Relaxed crystal structures

Cu3Pt2Ta2O12 (Pn-3), relaxed in r2SCAN+U:
{"group": "Pn-3", "origin": 2, "cell": {"a": 7.483}, "sites": [["Cu", "6d", 0.25, 0.75, 0.75], ["Ta", "4b", 0, 0, 0], ["Pt", "4c", 0.5, 0.5, 0.5], ["O", "24h", 0.2486, 0.4333, 0.5639]]}

Cu3Ga2W2O12 (Pn-3), relaxed in r2SCAN+U:
{"group": "Pn-3", "origin": 2, "cell": {"a": 7.358}, "sites": [["Cu", "6d", 0.25, 0.75, 0.75], ["W", "4b", 0, 0, 0], ["Ga", "4c", 0.5, 0.5, 0.5], ["O", "24h", 0.2458, 0.4349, 0.5594]]}

Cu3Ge2Nb2O12 (C2/m), relaxed in r2SCAN+U:
{"group": "C2/m", "cell": {"a": 10.303, "b": 7.374, "c": 7.334, "beta": 134.47}, "sites": [["Cu", "2b", 0, 0.5, 0], ["Cu", "2c", 0, 0, 0.5], ["Cu", "2d", 0, 0.5, 0.5], ["Nb", "4e", 0.25, 0.25, 0], ["Ge", "4f", 0.25, 0.25, 0.5], ["O", "8j", 0.3086, 0.1864, 0.3156], ["O", "8j", 0.9943, 0.3086, 0.8075], ["O", "4i", 0.1845, 0, 0.8757], ["O", "4i", 0.187, 0, 0.499]]}

Cu3Ge2Nb2O12 (P1), relaxed in r2SCAN+U:
{"group": "P1", "cell": {"a": 4.979, "b": 5.073, "c": 9.628, "alpha": 86.79, "beta": 77.63, "gamma": 62.94}, "sites": [["Cu", "1a", 0, 0, 0], ["Cu", "1a", 0.0054, 0.4894, 0.4925], ["Cu", "1a", 0.7063, 0.627, 0.9387], ["Ge", "1a", 0.2045, 0.3856, 0.1898], ["Ge", "1a", 0.2089, 0.8713, 0.7074], ["Nb", "1a", 0.509, 0.7412, 0.2546], ["Nb", "1a", 0.5346, 0.2149, 0.7097], ["O", "1a", 0.1648, 0.6808, 0.3312], ["O", "1a", 0.1849, 0.1655, 0.8346], ["O", "1a", 0.2551, 0.5398, 0.6097], ["O", "1a", 0.2649, 0.0434, 0.1056], ["O", "1a", 0.4281, 0.1108, 0.3177], ["O", "1a", 0.4578, 0.5778, 0.8189], ["O", "1a", 0.5451, 0.4362, 0.0972], ["O", "1a", 0.5512, 0.8982, 0.6003], ["O", "1a", 0.8306, 0.9216, 0.8384], ["O", "1a", 0.833, 0.4455, 0.3349], ["O", "1a", 0.9141, 0.6737, 0.0926], ["O", "1a", 0.939, 0.1616, 0.6065]]}
